Relaxed structures: Pbam Pb3O4(110) on P63/mmc Sc2O2S(0001)

1 cell of Pb3O4(110) on 4 of Sc2O2S(0001), with [001] along [11-20]; the film is strained by +2.6% and +1.8% in the plane and −1.3% along its normal. The learned potential PET-MAD placed the film on the substrate, for up to three pairs of terminations. DFT then relaxed up to 6 Å on each side of the interface, with the rest of the substrate held and the rest of the film rigid, and the same atoms of each slab alone.

The interface (56 O, 24 Pb, 12 S and 24 Sc atoms), relaxed in r2SCAN+rVV10:
116
Lattice="3.5274 0 0 0 12.2192 0 0 0 53.76" pbc="T T F"
O 3.525 2.038 7.009
O 1.761 5.092 7.009
O 3.525 8.147 7.009
O 1.761 11.202 7.009
Sc 1.759 1.018 7.585
Sc 3.523 4.072 7.585
Sc 1.759 7.127 7.585
Sc 3.523 10.182 7.585
S 3.523 -0.001 9.369
S 1.76 3.054 9.369
S 3.523 6.109 9.369
S 1.76 9.163 9.369
Sc 1.76 1.016 11.157
Sc 3.524 4.071 11.157
Sc 1.76 7.126 11.157
Sc 3.524 10.181 11.157
O 3.523 2.036 11.672
O 1.76 5.091 11.672
O 3.523 8.146 11.672
O 1.76 11.201 11.672
O 1.764 1.018 13.303
O 0 4.073 13.303
O 1.764 7.128 13.303
O 0 10.183 13.303
Sc 0 2.036 13.826
Sc 1.764 5.091 13.826
Sc 0 8.146 13.826
Sc 1.764 11.201 13.826
S 0 0 15.619
S 1.764 3.055 15.619
S 0 6.11 15.619
S 1.764 9.164 15.619
Sc 0 2.036 17.412
Sc 1.764 5.091 17.412
Sc 0 8.146 17.412
Sc 1.764 11.201 17.412
O 1.764 1.018 17.935
O 0 4.073 17.935
O 1.764 7.128 17.935
O 0 10.183 17.935
O 1.763 5.094 19.549
O 3.527 2.018 19.57
O 0 8.154 19.552
O 1.764 11.206 19.577
Sc 1.763 1.015 20.127
Sc 3.527 4.057 20.062
Sc 1.763 7.132 20.05
Sc 3.527 10.195 20.083
S 3.526 6.113 21.826
S 1.762 3.046 21.85
S 1.763 9.152 21.854
S 3.526 0.011 21.969
Sc 3.524 4.104 23.521
Sc 1.763 7.072 23.598
Sc 3.527 10.186 23.592
Sc 1.759 0.985 24.036
O 3.522 2.124 24.247
O 1.761 5.068 24.167
O 0.001 8.087 24.163
O 1.761 11.102 24.308
O 1.753 1.363 26.272
Pb 3.518 2.926 26.673
Pb 3.507 8.986 26.74
O 3.506 6.61 27.01
O 3.514 11.212 27.896
Pb 1.751 0.309 28.199
O 1.743 8.588 28.186
Pb 1.743 6.407 28.322
O 3.515 1.674 28.614
O 1.745 4.25 28.595
O 3.507 6.247 29.761
Pb 3.51 3.934 30.105
Pb 3.514 10.055 30.061
O 1.75 11.601 30.164
O 1.742 5.363 31.951
Pb 3.511 0.79 32.097
Pb 3.507 6.91 32.143
O 3.506 10.566 32.448
O 3.507 2.979 33.433
O 1.744 0.373 33.596
Pb 1.743 4.332 33.845
Pb 1.742 10.447 33.845
O 1.742 8.298 34.096
O 3.505 5.686 34.257
O 3.506 10.321 35.244
Pb 3.506 1.76 35.554
Pb 3.503 7.89 35.592
O 1.741 3.306 35.742
O 1.742 9.295 37.483
Pb 3.511 4.722 37.63
Pb 3.507 10.842 37.676
O 3.506 2.28 37.98
O 3.507 6.911 38.965
O 1.744 4.306 39.128
Pb 1.742 2.16 39.377
Pb 1.743 8.265 39.377
O 1.742 0.012 39.628
O 3.505 9.619 39.79
O 3.506 2.034 40.776
Pb 3.506 5.692 41.086
Pb 3.503 11.822 41.124
O 1.741 7.238 41.274
O 1.747 1.053 43.02
Pb 3.513 2.608 43.154
Pb 3.514 8.656 43.164
O 3.512 6.282 43.509
O 3.513 10.913 44.531
O 1.746 8.314 44.685
Pb 1.751 0.09 44.939
Pb 1.749 6.148 44.955
O 1.748 3.93 45.172
O 3.514 1.461 45.293
O 3.515 5.93 46.257
Pb 3.517 9.786 46.54
Pb 3.51 3.558 46.589
O 1.75 11.228 46.754

The strained slab of Pbam Pb3O4(110) alone (32 O and 24 Pb atoms), relaxed in r2SCAN+rVV10:
56
Lattice="3.5274 0 0 0 12.2192 0 0 0 33.6" pbc="T T F"
O 1.743 1.368 6.665
Pb 3.504 9.025 6.823
Pb 3.507 2.81 6.889
O 3.504 6.67 7.155
O 3.505 11.145 8.123
O 1.74 8.663 8.239
Pb 1.742 0.292 8.477
Pb 1.74 6.456 8.461
O 1.739 4.3 8.74
O 3.506 1.693 8.889
O 3.503 6.324 9.908
Pb 3.504 10.004 10.245
Pb 3.504 3.972 10.261
O 1.74 11.55 10.393
O 1.736 5.366 12.138
Pb 3.506 0.793 12.284
Pb 3.502 6.914 12.331
O 3.5 10.57 12.635
O 3.501 2.982 13.62
O 1.738 0.377 13.783
Pb 1.737 4.336 14.032
Pb 1.736 10.45 14.032
O 1.736 8.302 14.283
O 3.499 5.69 14.445
O 3.5 10.324 15.431
Pb 3.5 1.764 15.741
Pb 3.498 7.894 15.779
O 1.736 3.309 15.929
O 1.736 9.298 17.67
Pb 3.506 4.725 17.817
Pb 3.502 10.846 17.863
O 3.5 2.283 18.168
O 3.501 6.915 19.152
O 1.738 4.309 19.316
Pb 1.736 2.163 19.564
Pb 1.737 8.268 19.565
O 1.736 0.015 19.815
O 3.499 9.622 19.977
O 3.501 2.037 20.963
Pb 3.5 5.696 21.273
Pb 3.498 11.826 21.311
O 1.736 7.241 21.462
O 1.742 1.056 23.208
Pb 3.508 2.611 23.341
Pb 3.509 8.659 23.352
O 3.506 6.286 23.696
O 3.507 10.916 24.718
O 1.74 8.317 24.872
Pb 1.745 0.094 25.126
Pb 1.744 6.151 25.142
O 1.743 3.933 25.36
O 3.508 1.464 25.48
O 3.509 5.933 26.444
Pb 3.512 9.789 26.727
Pb 3.505 3.561 26.776
O 1.744 11.232 26.941
